Relaxed point defects in SrSn2O3 (Ibca)

Each is one defect in a periodic cell, named by the atoms that it adds and removes. Nearby atoms may have rearranged, and its site needn't be the most stable one. Unless it was free, the lattice is the bulk crystal's, which may come from another functional.

Sr in place of one O atom (O23Sn16Sr9, charge +4), loosely relaxed in r2SCAN+rVV10:
48
Lattice="-2.8134 5.0799 -8.3698 2.8134 -5.0799 -8.3698 -11.2536 0 0" pbc="T T T"
O -10.496 -0.306 -15.325
O -2.178 0.432 -14.995
O -7.272 -0.203 -14.82
Sn -9.133 -1.184 -14.004
Sn -11.623 1.069 -14.043
Sn -2.916 -0.873 -13.582
Sn -6.76 1.375 -13.614
Sn -9.259 1.018 -11.169
Sn -0.887 -0.97 -11.119
Sn -6.368 -0.85 -11.106
Sn -3.605 1.097 -11.088
O -10.952 0.44 -10.087
O -5.612 -2.417 -9.952
O -8.074 -0.41 -10.039
O -2.516 -0.412 -9.996
O -5.256 0.519 -9.956
O -0.124 -2.484 -9.892
O -8.558 2.57 -9.85
O -2.765 2.572 -9.84
Sr -7.293 -3.691 -8.766
Sr -10.314 3.838 -8.759
Sr -9.867 -1.134 -8.409
Sr -7.008 1.225 -8.442
Sr -4.252 3.869 -8.396
Sr -1.422 -3.813 -8.298
Sr -4.234 -1.208 -8.339
Sr -1.472 1.153 -8.338
O -8.336 -2.417 -6.953
O -11.119 2.366 -6.875
O -0.455 -0.622 -6.807
O -2.941 -2.643 -6.728
O -5.992 -0.341 -6.736
O -3.192 0.406 -6.691
O -5.916 2.694 -6.737
O -8.847 0.523 -6.612
Sr -8.558 2.9 -5.853
Sn -7.616 -0.958 -5.593
Sn -2.1 -1.045 -5.55
Sn -10.71 0.699 -5.563
Sn -4.854 1.01 -5.578
Sn -10.57 -1.047 -2.905
Sn -2.203 1.004 -2.807
Sn -7.594 1.18 -2.848
Sn -4.908 -0.951 -2.692
O -8.927 -0.19 -1.941
O -0.513 0.361 -1.796
O -6.095 0.476 -1.581
O -3.284 -0.39 -1.521

Sr in place of one O atom (O23Sn16Sr9, charge +3, atomic moments summing to 0.6 μB), relaxed in r2SCAN+rVV10:
48
Lattice="-2.8134 5.0799 -8.3698 2.8134 -5.0799 -8.3698 -11.2536 0 0" pbc="T T T"
O -10.571 -0.332 -15.288
O -2.22 0.644 -15.197
O -7.328 -0.21 -14.897
Sn -11.698 1.071 -14.054
Sn -9.112 -1.144 -14.004
Sn -3.245 -0.49 -13.808
Sn -6.328 1.156 -13.691
Sn -9.23 0.967 -11.161
Sn -0.825 -0.971 -11.115
Sn -6.386 -0.942 -11.086
Sn -3.564 1.033 -11.046
O -8.067 -0.464 -9.992
O -10.899 0.479 -10.005
O -5.265 0.472 -9.977
O -5.579 -2.472 -9.892
O -0.069 -2.514 -9.853
O -2.479 -0.437 -9.942
O -8.499 2.538 -9.877
O -2.791 2.557 -9.812
Sr -10.284 3.755 -8.792
Sr -7.254 -3.74 -8.7
Sr -1.477 -3.806 -8.388
Sr -9.883 -1.178 -8.358
Sr -7.003 1.208 -8.443
Sr -4.272 3.876 -8.369
Sr -4.268 -1.172 -8.292
Sr -1.467 1.153 -8.317
O -8.282 -2.419 -6.926
O -11.116 2.357 -6.854
O -2.914 -2.568 -6.808
O -0.478 -0.597 -6.77
O -6.006 -0.263 -6.694
O -3.228 0.489 -6.681
O -5.987 2.762 -6.721
O -8.86 0.491 -6.597
Sr -8.6 2.85 -5.841
Sn -7.598 -0.956 -5.564
Sn -2.169 -0.998 -5.558
Sn -4.895 1.157 -5.557
Sn -10.723 0.696 -5.531
Sn -10.592 -1.057 -2.878
Sn -4.868 -1.004 -2.755
Sn -2.169 1.015 -2.79
Sn -7.61 1.142 -2.845
O -8.931 -0.235 -1.915
O -0.492 0.356 -1.751
O -3.27 -0.414 -1.563
O -6.094 0.396 -1.639

Sr in place of one O atom (O23Sn16Sr9, charge +1, atomic moments summing to 0.4 μB), loosely relaxed in r2SCAN+rVV10:
48
Lattice="-2.8134 5.0799 -8.3698 2.8134 -5.0799 -8.3698 -11.2536 0 0" pbc="T T T"
O -2.336 0.72 -15.279
O -7.992 0.249 -15.2
O -10.856 -0.453 -15.139
Sn -9.197 -1.087 -14
Sn -0.657 1.061 -13.995
Sn -6.448 1.02 -13.949
Sn -3.286 -0.5 -13.78
Sn -9.22 0.996 -11.182
Sn -6.381 -1.002 -11.131
Sn -0.756 -0.93 -11.135
Sn -3.595 1.065 -11.094
O -8.057 -0.436 -10.048
O -2.443 -0.369 -9.997
O -5.273 0.462 -9.999
O -0.037 -2.508 -9.861
O -10.845 0.502 -9.938
O -8.408 2.552 -9.925
O -5.624 -2.503 -9.829
O -2.824 2.573 -9.785
Sr -10.076 3.796 -8.686
Sr -6.999 1.177 -8.472
Sr -7.028 -3.895 -8.395
Sr -1.452 -3.796 -8.393
Sr -9.816 -1.24 -8.378
Sr -4.237 -1.141 -8.359
Sr -1.413 1.194 -8.338
Sr -4.305 3.894 -8.318
O -8.287 -2.472 -6.882
O -2.919 -2.55 -6.895
O -0.469 -0.613 -6.837
O -11.029 2.434 -6.829
O -5.977 2.677 -6.753
O -5.984 -0.303 -6.715
O -3.193 0.475 -6.718
O -8.858 0.421 -6.605
Sr -8.471 2.667 -5.697
Sn -2.161 -1.056 -5.604
Sn -7.572 -1.003 -5.565
Sn -4.864 1.16 -5.595
Sn -10.76 0.69 -5.534
Sn -10.558 -1.007 -2.765
Sn -4.822 -0.973 -2.803
Sn -7.642 1.131 -2.794
Sn -2.054 1.037 -2.737
O -8.845 -0.334 -1.788
O -6.047 0.428 -1.663
O -3.219 -0.398 -1.602
O -0.399 0.422 -1.607

Sn in place of one O atom (O23Sn17Sr8, charge +2, atomic moments summing to 1.3 μB), loosely relaxed in r2SCAN+rVV10:
48
Lattice="-2.8134 5.0799 -8.3698 2.8134 -5.0799 -8.3698 -11.2536 0 0" pbc="T T T"
O -8.168 0.517 -15.289
O -10.922 -0.365 -15.181
O -2.451 0.379 -15.091
Sn -9.274 -0.987 -14.093
Sn -0.737 1.084 -14.019
Sn -6.864 1.386 -13.92
Sn -5.844 -1.416 -13.725
Sn -3.006 -1.137 -13.732
Sn -0.762 -1.014 -11.164
Sn -3.546 1.05 -11.189
Sn -9.251 1.067 -11.171
Sn -6.324 -0.864 -11.001
O -8.029 -0.371 -10.061
O -2.457 -0.438 -10.087
O -10.883 0.44 -10.039
O -5.218 0.526 -9.965
O -2.721 2.573 -9.99
O -0.051 -2.552 -9.866
O -5.622 -2.454 -9.932
O -8.484 2.557 -9.852
Sr -10.095 3.875 -8.584
Sr -7.111 -3.803 -8.504
Sr -4.169 3.862 -8.454
Sr -9.825 -1.174 -8.426
Sr -4.163 -1.226 -8.377
Sr -1.457 1.135 -8.416
Sr -1.37 -3.898 -8.329
Sr -7.016 1.304 -8.302
O -11.38 2.545 -6.987
O -2.818 -2.614 -6.851
O -8.426 -2.492 -6.915
O -0.318 -0.45 -6.793
O -5.959 -0.449 -6.783
O -8.789 0.435 -6.774
O -5.415 2.49 -6.834
O -3.102 0.314 -6.713
Sn -10.475 1.051 -5.696
Sn -1.914 -1.067 -5.598
Sn -7.636 -0.977 -5.641
Sn -4.749 0.879 -5.599
Sn -10.478 -0.933 -2.917
Sn -2.083 1.004 -2.798
Sn -7.554 1.093 -2.827
Sn -4.831 -1.003 -2.735
O -8.823 -0.292 -1.822
O -0.384 0.439 -1.742
O -3.184 -0.433 -1.597
O -5.985 0.443 -1.592

Sn in place of one O atom (O23Sn17Sr8, charge +4), loosely relaxed in r2SCAN+rVV10:
48
Lattice="-2.8134 5.0799 -8.3698 2.8134 -5.0799 -8.3698 -11.2536 0 0" pbc="T T T"
O -8.025 0.381 -15.166
O -10.896 -0.324 -15.125
O -2.458 0.427 -15.055
Sn -9.292 -1.044 -14.029
Sn -0.707 1.166 -13.999
Sn -6.772 1.276 -13.823
Sn -2.955 -1.083 -13.737
Sn -0.858 -0.979 -11.188
Sn -9.263 1.067 -11.209
Sn -3.59 1.092 -11.205
Sn -6.369 -0.875 -10.96
O -2.506 -0.401 -10.088
O -8.06 -0.331 -10.052
O -10.924 0.428 -10.123
O -0.101 -2.495 -9.951
O -5.244 0.535 -9.993
O -2.739 2.624 -10.022
O -5.59 -2.478 -9.896
O -8.491 2.58 -9.913
Sr -10.087 3.828 -8.6
Sr -9.816 -1.194 -8.482
Sr -4.159 3.937 -8.454
Sr -7.046 -3.828 -8.431
Sr -1.396 -3.824 -8.387
Sr -4.177 -1.189 -8.365
Sr -1.486 1.16 -8.44
Sr -6.991 1.355 -8.341
O -11.367 2.516 -6.961
O -8.368 -2.445 -6.91
O -2.906 -2.654 -6.801
O -0.337 -0.485 -6.807
O -5.951 -0.386 -6.789
O -8.8 0.465 -6.816
O -5.362 2.549 -6.814
O -3.089 0.314 -6.692
Sn -10.535 0.965 -5.771
Sn -7.618 -0.912 -5.671
Sn -1.949 -1.088 -5.58
Sn -4.729 0.912 -5.594
Sn -8.521 2.956 -5.076
Sn -10.526 -0.878 -2.923
Sn -4.792 -1.014 -2.797
Sn -2.072 1.045 -2.815
Sn -7.618 1.12 -2.806
O -8.813 -0.276 -1.87
O -6.014 0.467 -1.741
O -0.369 0.516 -1.72
O -3.205 -0.38 -1.611

Sn in place of one O atom (O23Sn17Sr8, charge -2), loosely relaxed in r2SCAN+rVV10:
48
Lattice="-2.8134 5.0799 -8.3698 2.8134 -5.0799 -8.3698 -11.2536 0 0" pbc="T T T"
O -8.204 0.616 -15.413
O -10.888 -0.404 -15.269
O -2.334 0.504 -15.25
Sn -5.554 -1.314 -14.452
Sn -9.186 -0.876 -14.153
Sn -0.706 0.966 -14.029
Sn -6.686 1.233 -13.981
Sn -2.946 -1.12 -13.789
Sn -3.628 0.974 -11.154
Sn -0.686 -0.958 -11.062
Sn -6.539 -0.815 -11.035
Sn -9.267 0.958 -10.985
O -5.613 -2.451 -9.997
O -2.466 -0.44 -10.042
O -2.746 2.559 -10.013
O -5.245 0.519 -9.892
O -0.086 -2.595 -9.767
O -10.925 0.489 -9.761
O -8.464 2.554 -9.832
O -8.155 -0.394 -9.698
Sr -10.152 3.867 -8.669
Sr -7.153 -3.757 -8.593
Sr -4.191 3.88 -8.513
Sr -4.215 -1.267 -8.37
Sr -1.456 -4.074 -8.283
Sr -1.53 1.167 -8.322
Sr -9.946 -1.236 -8.203
Sr -7.078 1.343 -8.174
O -11.431 2.607 -7.018
O -8.372 -2.555 -6.876
O -2.692 -2.544 -6.915
O -5.188 2.411 -6.907
O -5.956 -0.461 -6.74
O -0.32 -0.302 -6.669
O -3.116 0.266 -6.685
O -8.764 0.297 -6.624
Sn -7.579 -1.085 -5.576
Sn -1.887 -1.066 -5.581
Sn -4.731 0.885 -5.579
Sn -10.304 1.314 -5.612
Sn -10.519 -0.962 -2.985
Sn -7.614 1.138 -2.906
Sn -4.886 -1.037 -2.773
Sn -2.155 1.045 -2.8
O -8.9 -0.276 -1.88
O -0.422 0.429 -1.812
O -3.198 -0.454 -1.667
O -6.044 0.454 -1.668

Sn in place of one O atom (O23Sn17Sr8, charge -4), loosely relaxed in r2SCAN+rVV10:
48
Lattice="-2.8134 5.0799 -8.3698 2.8134 -5.0799 -8.3698 -11.2536 0 0" pbc="T T T"
O -8.066 0.702 -15.375
O -5.537 -0.4 -15.31
O -2.769 0.033 -15.231
Sn -9.205 -0.915 -14.27
Sn -3.931 -1.243 -14.122
Sn -6.476 1.069 -14.105
Sn -1.035 -0.629 -13.57
Sn -3.586 0.97 -11.257
Sn -6.468 -0.994 -11.142
Sn -9.252 1.01 -11.085
Sn -0.616 -0.699 -10.816
O -2.884 2.558 -10.077
O -5.273 0.43 -10.033
O -8.159 -0.505 -9.936
O -2.383 -0.245 -9.875
O -8.363 2.586 -9.893
O -5.684 -2.442 -9.841
O -0.073 -2.385 -9.698
O -10.799 0.734 -9.612
Sr -10.032 3.943 -8.615
Sr -1.415 -3.958 -8.372
Sr -7.105 -3.818 -8.443
Sr -4.147 -1.191 -8.409
Sr -7.061 1.098 -8.398
Sr -4.186 3.887 -8.43
Sr -9.883 -1.109 -8.15
Sr -1.443 1.556 -8.208
O -12.971 3.987 -7.731
O -5.668 2.377 -7.026
O -2.685 -2.459 -6.917
O -5.853 -0.515 -6.838
O -10.829 2.554 -6.806
O -3.123 0.469 -6.747
O -0.327 -0.158 -6.639
O -8.612 0.355 -6.612
Sn -1.953 -0.935 -5.602
Sn -4.808 1.056 -5.648
Sn -9.354 -2.927 -5.476
Sn -10.213 1.107 -5.506
Sn -7.292 -0.933 -5.333
Sn -10.57 -0.922 -2.957
Sn -4.77 -1.001 -2.863
Sn -7.578 1.169 -2.944
Sn -2.032 1.196 -2.7
O -8.839 -0.232 -1.955
O -5.948 0.427 -1.789
O -3.136 -0.348 -1.71
O -0.513 0.696 -1.453

Sn in place of one O atom (O23Sn17Sr8, charge +3, atomic moments summing to 0.6 μB), loosely relaxed in r2SCAN+rVV10:
48
Lattice="-2.8134 5.0799 -8.3698 2.8134 -5.0799 -8.3698 -11.2536 0 0" pbc="T T T"
O -8.055 0.44 -15.252
O -10.869 -0.347 -15.121
O -2.418 0.419 -15.047
Sn -9.219 -1.016 -14.084
Sn -0.685 1.131 -13.981
Sn -6.79 1.33 -13.879
Sn -3.024 -1.065 -13.729
Sn -5.893 -1.673 -13.577
Sn -0.837 -1.032 -11.198
Sn -9.241 1.026 -11.221
Sn -3.56 1.086 -11.181
Sn -6.324 -0.859 -10.958
O -8.038 -0.36 -10.055
O -2.485 -0.427 -10.096
O -10.901 0.393 -10.137
O -5.225 0.553 -9.961
O -2.72 2.594 -9.979
O -5.592 -2.453 -9.906
O -0.108 -2.538 -9.909
O -8.508 2.541 -9.925
Sr -10.1 3.839 -8.642
Sr -7.062 -3.816 -8.474
Sr -9.822 -1.203 -8.464
Sr -4.172 -1.19 -8.357
Sr -1.45 1.123 -8.44
Sr -4.144 3.888 -8.422
Sr -1.388 -3.878 -8.336
Sr -7.024 1.341 -8.32
O -11.367 2.527 -6.999
O -8.387 -2.477 -6.913
O -2.866 -2.616 -6.827
O -0.342 -0.498 -6.833
O -5.962 -0.394 -6.785
O -8.813 0.442 -6.806
O -5.438 2.546 -6.799
O -3.101 0.341 -6.697
Sn -7.635 -0.933 -5.657
Sn -10.522 0.979 -5.726
Sn -1.93 -1.063 -5.594
Sn -4.753 0.916 -5.582
Sn -10.501 -0.904 -2.913
Sn -4.806 -1.012 -2.768
Sn -2.098 0.995 -2.788
Sn -7.56 1.126 -2.841
O -8.815 -0.26 -1.862
O -5.991 0.437 -1.655
O -0.386 0.476 -1.716
O -3.196 -0.437 -1.565

Sn in place of one O atom (O23Sn17Sr8, charge +1, atomic moments summing to 0.7 μB), loosely relaxed in r2SCAN+rVV10:
48
Lattice="-2.8134 5.0799 -8.3698 2.8134 -5.0799 -8.3698 -11.2536 0 0" pbc="T T T"
O -8.164 0.512 -15.306
O -10.905 -0.369 -15.181
O -2.42 0.415 -15.117
Sn -9.251 -1.005 -14.084
Sn -0.722 1.062 -14.015
Sn -6.874 1.414 -13.926
Sn -5.864 -1.333 -13.785
Sn -3.025 -1.074 -13.71
Sn -0.703 -1.032 -11.175
Sn -3.528 1.038 -11.203
Sn -9.244 1.055 -11.17
Sn -6.308 -0.854 -11.039
O -2.438 -0.456 -10.12
O -8.013 -0.382 -10.079
O -10.853 0.451 -10.007
O -5.206 0.528 -9.973
O -2.729 2.553 -9.974
O -5.63 -2.448 -9.949
O -0.038 -2.573 -9.819
O -8.487 2.55 -9.849
Sr -10.095 3.856 -8.567
Sr -7.108 -3.807 -8.507
Sr -9.82 -1.181 -8.407
Sr -4.165 -1.212 -8.398
Sr -1.449 1.109 -8.437
Sr -4.161 3.84 -8.425
Sr -1.375 -3.903 -8.288
Sr -7.022 1.296 -8.308
O -11.425 2.532 -7.013
O -2.834 -2.579 -6.873
O -8.406 -2.5 -6.907
O -0.333 -0.478 -6.83
O -5.967 -0.446 -6.795
O -8.794 0.429 -6.763
O -5.467 2.504 -6.829
O -3.119 0.347 -6.739
Sn -10.491 1.071 -5.68
Sn -7.637 -0.977 -5.64
Sn -1.923 -1.044 -5.63
Sn -4.766 0.906 -5.612
Sn -10.476 -0.959 -2.91
Sn -2.1 0.982 -2.762
Sn -7.558 1.086 -2.819
Sn -4.835 -0.993 -2.707
O -8.821 -0.301 -1.808
O -0.384 0.413 -1.729
O -5.997 0.449 -1.564
O -3.192 -0.459 -1.545

Sn in place of one O atom (O23Sn17Sr8, charge -1, atomic moments summing to 0.5 μB), loosely relaxed in r2SCAN+rVV10:
48
Lattice="-2.8134 5.0799 -8.3698 2.8134 -5.0799 -8.3698 -11.2536 0 0" pbc="T T T"
O -8.219 0.608 -15.424
O -10.899 -0.404 -15.279
O -2.371 0.431 -15.208
Sn -5.661 -1.267 -14.221
Sn -9.206 -0.898 -14.155
Sn -0.709 0.966 -14.039
Sn -6.785 1.34 -13.992
Sn -2.957 -1.126 -13.763
Sn -3.578 0.987 -11.166
Sn -0.676 -0.983 -11.083
Sn -6.441 -0.794 -11.056
Sn -9.247 1.003 -11.015
O -2.447 -0.452 -10.058
O -5.622 -2.435 -10.012
O -2.721 2.551 -10.006
O -5.22 0.537 -9.905
O -0.065 -2.601 -9.756
O -8.086 -0.404 -9.817
O -10.889 0.489 -9.815
O -8.458 2.565 -9.793
Sr -7.157 -3.756 -8.598
Sr -10.142 3.877 -8.617
Sr -4.183 3.847 -8.507
Sr -4.204 -1.254 -8.386
Sr -1.508 1.143 -8.354
Sr -1.438 -4.036 -8.274
Sr -9.908 -1.208 -8.263
Sr -7.067 1.323 -8.187
O -11.438 2.579 -7.014
O -8.401 -2.55 -6.889
O -2.715 -2.538 -6.922
O -5.276 2.433 -6.883
O -5.964 -0.466 -6.754
O -0.326 -0.353 -6.711
O -8.775 0.328 -6.651
O -3.123 0.295 -6.706
Sn -7.598 -1.075 -5.591
Sn -1.909 -1.058 -5.596
Sn -4.745 0.879 -5.583
Sn -10.383 1.227 -5.629
Sn -10.49 -0.972 -2.969
Sn -7.586 1.121 -2.88
Sn -2.141 1.028 -2.791
Sn -4.877 -1.023 -2.741
O -8.868 -0.277 -1.862
O -0.413 0.405 -1.805
O -3.198 -0.454 -1.632
O -6.033 0.456 -1.615

Sn in place of one O atom (O23Sn17Sr8, charge -3, atomic moments summing to 0.5 μB), loosely relaxed in r2SCAN+rVV10:
48
Lattice="-2.8134 5.0799 -8.3698 2.8134 -5.0799 -8.3698 -11.2536 0 0" pbc="T T T"
O -5.483 -0.398 -15.264
O -8.092 0.587 -15.288
O -2.709 0.02 -15.171
Sn -9.198 -0.994 -14.259
Sn -3.921 -1.272 -14.108
Sn -6.469 1.061 -14.077
Sn -0.996 -0.532 -13.702
Sn -3.594 0.957 -11.258
Sn -6.48 -1.02 -11.132
Sn -9.236 1.069 -11.107
Sn -0.633 -0.724 -10.852
O -5.27 0.42 -10.052
O -2.889 2.54 -10.094
O -8.169 -0.463 -9.986
O -2.398 -0.277 -9.912
O -8.34 2.607 -9.899
O -5.756 -2.454 -9.779
O -0.014 -2.377 -9.711
O -10.807 0.731 -9.698
Sr -9.963 3.947 -8.594
Sr -4.248 3.824 -8.497
Sr -7.139 -3.879 -8.38
Sr -4.157 -1.197 -8.411
Sr -7.05 1.084 -8.416
Sr -1.355 -3.92 -8.331
Sr -9.864 -1.051 -8.188
Sr -1.441 1.548 -8.244
O -13.105 3.937 -7.635
O -5.698 2.385 -7.029
O -2.717 -2.478 -6.9
O -5.84 -0.5 -6.824
O -3.125 0.475 -6.763
O -10.831 2.558 -6.83
O -0.332 -0.15 -6.671
O -8.602 0.403 -6.611
Sn -4.799 1.069 -5.652
Sn -1.952 -0.92 -5.616
Sn -9.318 -2.854 -5.541
Sn -10.23 1.097 -5.516
Sn -7.286 -0.866 -5.325
Sn -10.573 -0.905 -2.915
Sn -4.781 -0.943 -2.86
Sn -7.627 1.164 -2.871
Sn -2.014 1.204 -2.716
O -8.836 -0.287 -1.879
O -3.146 -0.307 -1.708
O -5.947 0.479 -1.749
O -0.477 0.611 -1.508

Sn in place of one Sr atom (O24Sn17Sr7, charge +2), relaxed in r2SCAN+rVV10:
48
Lattice="-2.8134 5.0799 -8.3698 2.8134 -5.0799 -8.3698 -11.2536 0 0" pbc="T T T"
O -10.798 -0.381 -15.362
O -8.242 0.51 -15.335
O -5.318 -0.374 -15.092
O -2.449 0.409 -15.126
Sn -9.22 -1.031 -14.057
Sn -0.753 1.026 -14.112
Sn -3.646 -1.004 -13.965
Sn -6.508 1.03 -14.022
Sn -0.82 -0.927 -11.16
Sn -9.273 1.07 -11.165
Sn -6.537 -1.142 -11.064
Sn -3.687 0.942 -11.125
O -8.162 -0.397 -10.07
O -2.491 -0.443 -10.008
O -5.32 0.254 -10.004
O -10.913 0.463 -10.001
O -0.05 -2.483 -9.933
O -2.902 2.516 -9.867
O -8.365 2.551 -9.911
O -5.926 -2.768 -9.529
Sn -7.026 -4.101 -8.354
Sr -1.413 -3.824 -8.367
Sr -9.814 -1.247 -8.43
Sr -7.024 1.154 -8.388
Sr -1.411 1.201 -8.366
Sr -4.308 3.837 -8.386
Sr -4.244 -1.262 -8.318
Sr -9.758 3.794 -8.347
O -8.101 -2.725 -7.223
O -5.679 2.541 -6.86
O -2.814 -2.54 -6.794
O -0.326 -0.466 -6.753
O -8.743 0.292 -6.766
O -11.191 2.513 -6.848
O -5.898 -0.381 -6.698
O -3.145 0.427 -6.734
Sn -7.529 -1.099 -5.697
Sn -1.988 -0.981 -5.585
Sn -10.395 0.924 -5.621
Sn -4.773 1.069 -5.591
Sn -4.784 -0.964 -2.78
Sn -10.491 -1.032 -2.653
Sn -1.914 1.107 -2.703
Sn -7.715 0.957 -2.615
O -3.113 -0.324 -1.661
O -6.007 0.414 -1.592
O -11.436 0.532 -1.381
O -8.91 -0.416 -1.327
